Relaxed point defects in Ba2ZnO3 (C2/c)

Each is one defect in a periodic cell, named by the atoms that it adds and removes. Nearby atoms may have rearranged, and its site needn't be the most stable one. Unless it was free, the lattice is the bulk crystal's, which may come from another functional.

One interstitial Li atom (Ba24LiO36Zn12, charge +1), loosely relaxed in r2SCAN:
73
Lattice="-8.7738 -5.6872 -0.0266 -8.7738 5.6872 -0.0266 0.7608 0 -12.5618" pbc="T T T"
O -9.581 -1.123 -12.129
O -3.815 -1.009 -12.064
O -6.712 4.6 -12.131
Ba -9.536 4.542 -11.659
Ba -6.695 -1.287 -11.619
Ba -12.452 -1.23 -11.639
Li -4.974 0.909 -11.54
O -3.372 1.844 -10.939
O -9.363 1.952 -10.871
O -6.286 -3.746 -10.85
Ba -12.405 2.307 -10.667
Ba -9.533 -3.354 -10.63
Zn -15.34 0.043 -10.527
Zn -9.527 0.01 -10.5
Ba -6.88 2.511 -10.497
Zn -3.488 -0.084 -10.34
O -5.369 0.237 -9.687
O -11.176 -0.076 -9.451
O -8.236 5.638 -9.458
O -14.1 -1.068 -9.429
O -8.226 -1.049 -9.404
O -2.336 -1.162 -9.306
Zn -12.806 0.011 -8.355
Zn -6.888 0.03 -8.387
Zn -1.047 -0.001 -8.28
Ba -6.902 -3.365 -8.176
Ba -4.008 2.361 -8.219
Ba -9.906 2.314 -8.138
O -10.153 -3.772 -7.99
O -13.043 1.933 -7.979
O -7.244 1.929 -7.917
Ba -9.851 -1.188 -7.231
Ba -6.929 4.502 -7.175
Ba -3.993 -1.199 -7.15
O -6.678 -1.106 -6.783
O -12.633 -1.118 -6.739
O -9.686 4.565 -6.689
O -4.172 1.13 -5.85
O -7.047 -4.558 -5.816
O -9.979 1.128 -5.802
Ba -9.793 -4.476 -5.355
Ba -12.754 1.192 -5.333
Ba -6.936 1.185 -5.322
O -9.488 -1.904 -4.614
O -3.729 -1.92 -4.587
O -6.611 3.746 -4.59
Ba -12.769 -2.333 -4.397
Ba -6.886 -2.306 -4.375
Ba -9.852 3.365 -4.323
Zn -15.658 -0.022 -4.23
Zn -9.805 0.002 -4.199
Zn -3.977 0.005 -4.232
O -14.393 1.082 -3.156
O -2.63 1.068 -3.211
O -11.465 -0.02 -3.133
O -5.589 0.05 -3.093
O -8.535 1.065 -3.059
O -8.515 5.633 -3.117
Zn -13.13 -0.023 -2.079
Zn -1.384 -0.012 -2.062
Ba -10.135 -2.284 -1.964
Zn -7.221 0.018 -1.981
Ba -4.399 -2.304 -1.877
Ba -7.224 3.32 -1.899
O -13.392 -1.946 -1.71
O -7.519 -1.913 -1.689
O -10.552 3.784 -1.675
Ba -4.151 1.223 -1.092
Ba -7.274 -4.507 -0.955
Ba -10.265 1.203 -0.946
O -10.101 -4.538 -0.48
O -13.032 1.102 -0.451
O -7.033 1.13 -0.299

One interstitial Li atom (Ba24LiO36Zn12, charge -1), loosely relaxed in r2SCAN:
73
Lattice="-8.7738 -5.6872 -0.0266 -8.7738 5.6872 -0.0266 0.7608 0 -12.5618" pbc="T T T"
O -9.632 -1.119 -12.176
O -6.713 4.619 -12.187
O -3.647 -0.93 -11.984
Ba -12.511 -1.083 -11.693
Ba -6.781 -1.226 -11.606
Ba -9.611 4.416 -11.617
Li -4.686 0.625 -11.409
O -3.645 2.193 -11.11
O -9.083 1.867 -11.018
O -6.593 -3.723 -10.91
Ba -9.668 -3.386 -10.698
Ba -12.688 2.201 -10.684
Zn -15.496 0.045 -10.56
Zn -9.548 0.025 -10.552
Ba -6.605 2.482 -10.629
Zn -3.175 -0.262 -9.993
O -5.237 -0.002 -9.634
O -14.141 -0.97 -9.49
O -11.191 0.049 -9.478
O -8.233 -0.938 -9.401
O -11.276 3.648 -9.444
O -8.331 5.508 -9.443
Zn -12.831 0.002 -8.36
Zn -6.801 0.041 -8.399
Zn -1.298 0.13 -8.446
Ba -9.712 2.261 -8.25
Ba -4.002 2.31 -8.276
Ba -7.1 -3.33 -8.201
O -6.988 1.973 -7.971
O -9.886 -3.554 -7.894
O -13.314 1.831 -7.902
Ba -6.982 4.574 -7.269
Ba -3.958 -1.316 -7.214
Ba -9.866 -1.093 -7.246
O -12.601 -1.135 -6.76
O -6.726 -1.09 -6.772
O -9.799 4.634 -6.816
O -4.135 1.12 -5.882
O -7.139 -4.548 -5.807
O -9.966 1.205 -5.782
Ba -9.835 -4.465 -5.429
Ba -12.793 1.182 -5.365
Ba -6.906 1.196 -5.364
O -9.499 -1.876 -4.616
O -3.744 -1.938 -4.565
O -6.658 3.759 -4.626
Ba -12.798 -2.329 -4.449
Ba -6.897 -2.296 -4.398
Ba -9.882 3.43 -4.398
Zn -15.713 -0.015 -4.255
Zn -3.976 0 -4.272
Zn -9.811 0.033 -4.217
O -11.494 -0.057 -3.194
O -5.616 0.084 -3.164
O -14.446 1.12 -3.213
O -2.658 1.08 -3.223
O -8.542 1.081 -3.064
O -8.547 5.609 -3.101
Zn -13.171 0.029 -2.157
Zn -1.446 -0.024 -2.058
Ba -10.178 -2.282 -1.998
Zn -7.216 0.016 -2.007
Ba -4.418 -2.206 -1.861
Ba -7.269 3.319 -1.924
O -13.455 -1.883 -1.79
O -7.547 -1.906 -1.699
O -10.569 3.759 -1.728
Ba -4.205 1.298 -1.059
Ba -7.357 -4.503 -0.997
Ba -10.306 1.208 -0.997
O -13.022 1.215 -0.59
O -10.14 -4.54 -0.504
O -6.894 1.053 -0.332

One interstitial Li atom (Ba24LiO36Zn12, atomic moments summing to 0.6 μB), relaxed in r2SCAN:
73
Lattice="-8.7738 -5.6872 -0.0266 -8.7738 5.6872 -0.0266 0.7608 0 -12.5618" pbc="T T T"
O -9.624 -1.127 -12.167
O -6.708 4.595 -12.162
O -3.759 -0.932 -12.039
Ba -12.5 -1.157 -11.674
Ba -9.556 4.487 -11.665
Ba -6.77 -1.292 -11.618
Li -4.883 0.672 -11.56
O -3.555 1.995 -11.031
O -6.398 -3.749 -10.886
O -9.236 1.914 -10.95
Ba -9.603 -3.377 -10.667
Ba -12.51 2.305 -10.664
Ba -6.729 2.471 -10.575
Zn -15.416 0.034 -10.55
Zn -9.549 0.014 -10.545
Zn -3.323 -0.043 -10.213
O -5.313 0.089 -9.672
O -14.128 -1.035 -9.455
O -11.197 0.004 -9.484
O -8.299 5.592 -9.472
O -2.368 -1.574 -9.374
O -8.251 -1.008 -9.418
Zn -12.83 0.014 -8.37
Zn -6.866 0.03 -8.409
Zn -1.234 0.013 -8.427
Ba -7.021 -3.365 -8.204
Ba -9.831 2.269 -8.212
Ba -4.029 2.347 -8.233
O -13.162 1.905 -7.973
O -7.147 1.945 -7.961
O -10.005 -3.663 -7.945
Ba -4.007 -1.232 -7.21
Ba -9.865 -1.143 -7.245
Ba -6.989 4.533 -7.238
O -12.612 -1.114 -6.76
O -6.729 -1.109 -6.795
O -9.764 4.598 -6.778
O -4.167 1.13 -5.871
O -7.083 -4.556 -5.825
O -9.977 1.165 -5.802
Ba -9.815 -4.486 -5.416
Ba -12.782 1.192 -5.367
Ba -6.933 1.186 -5.356
O -9.504 -1.893 -4.627
O -3.757 -1.924 -4.593
O -6.642 3.746 -4.623
Ba -12.791 -2.322 -4.434
Ba -6.896 -2.302 -4.397
Ba -9.888 3.402 -4.383
Zn -15.682 -0.024 -4.255
Zn -3.983 0.005 -4.26
Zn -9.819 0.015 -4.219
O -11.489 -0.034 -3.172
O -14.422 1.104 -3.197
O -2.643 1.077 -3.232
O -5.608 0.077 -3.131
O -8.549 1.068 -3.071
O -8.527 5.609 -3.122
Zn -13.155 0.01 -2.123
Zn -1.414 -0.019 -2.082
Ba -10.16 -2.284 -1.995
Zn -7.228 0.011 -2.003
Ba -4.425 -2.25 -1.885
Ba -7.257 3.313 -1.924
O -13.435 -1.907 -1.758
O -7.538 -1.916 -1.704
O -10.574 3.77 -1.719
Ba -4.177 1.27 -1.097
Ba -7.307 -4.52 -0.984
Ba -10.293 1.202 -0.979
O -10.118 -4.54 -0.51
O -13.041 1.167 -0.519
O -6.989 1.077 -0.321
